Relaxed surfaces of ZnOH2 (P3m1)

Miller indices refer to the conventional cell with roughly a = 3.2 Å, c = 4.3 Å. A slab's termination, or an adsorbate's site, needn't be the most stable one. Unless it was free, the lattice is the bulk crystal's, which may come from another functional.

A (10-11) slab (14 H, 7 O and 7 Zn atoms), relaxed in r2SCAN+rVV10 with the first 15 atoms held:
28
Lattice="3.2015 0 0 1.6007 5.2526 0 0 0 30.6175" pbc="T T F"
O 1.601 2.056 11.36
H 3.201 4.322 11.68
H 1.601 2.883 11.873
Zn 1.601 0.384 12.496
O 3.201 0.593 13.714
H 1.601 2.859 14.035
H 3.201 1.419 14.228
Zn 1.601 4.173 14.851
O 3.201 4.382 16.069
H 3.201 1.395 16.389
H 3.201 5.208 16.583
Zn 3.201 2.709 17.206
O 1.601 2.918 18.424
H 3.201 5.184 18.744
H 1.601 3.745 18.938
H 1.601 4.468 6.678
Zn 1.601 4.476 8.188
H 3.201 0.725 9.166
O 3.201 3.772 9.304
Zn 3.201 1.979 10.108
H 3.201 4.297 10.134
Zn 1.601 1.208 19.628
O 3.201 1.548 20.735
H 3.201 2.431 21.142
H 1.601 3.835 21.342
Zn 1.601 5.164 22.162
O 1.601 0.422 23.131
H 1.601 1.284 23.554

A (01-11) slab (28 H, 14 O and 14 Zn atoms), relaxed in r2SCAN+rVV10 with the first 28 atoms held:
56
Lattice="5.4911 0 0 1.8666 6.1249 0 0 0 30.424" pbc="T T F"
O 3.475 0.614 11.215
O 4.409 3.677 11.215
H 1.552 2.874 11.68
H 2.485 5.936 11.68
H 0.641 1.478 13.056
H 1.575 4.54 13.056
Zn 3.742 0.533 13.218
Zn 4.675 3.595 13.218
O 5.342 1.719 13.57
O 6.275 4.781 13.57
H 2.485 0.916 14.035
H 3.418 3.979 14.035
H 2.508 2.583 15.411
H 3.441 5.645 15.411
Zn 5.609 1.638 15.573
Zn 6.542 4.7 15.573
O 1.717 2.823 15.925
O 2.651 5.886 15.925
H 4.352 2.021 16.389
H 5.285 5.083 16.389
H 3.441 0.625 17.766
H 4.375 3.687 17.766
Zn 1.984 2.742 17.928
Zn 2.917 5.805 17.928
O 2.651 0.866 18.279
O 3.584 3.928 18.279
H 5.285 0.063 18.744
H 6.218 3.125 18.744
H 2.289 4.326 6.555
Zn 1.944 4.425 8.049
H 5.195 1.744 8.257
Zn 1.143 1.3 8.484
H 3.5 2.206 8.454
H 4.539 5.394 8.527
O 2.659 2.473 8.863
O 3.661 5.633 8.87
H 6.368 4.771 9.169
H 4.266 0.303 10.744
H 5.235 3.494 10.737
Zn 2.807 2.505 10.861
Zn 3.728 5.543 10.869
H 6.116 4.921 19.772
Zn 3.974 3.827 20.291
Zn 2.909 0.791 20.358
H 5.296 1.693 20.366
O 5.515 5.044 20.529
O 4.43 1.987 20.695
H 1.533 1.086 20.97
H 2.645 4.271 21.042
Zn 6.834 4.625 22.101
H 0.826 0.388 22.438
O 5.465 0.175 22.849
Zn 4.566 1.921 22.918
O 6.137 3.102 22.968
H 1.421 2.628 23.312
H 3.163 2.218 23.466
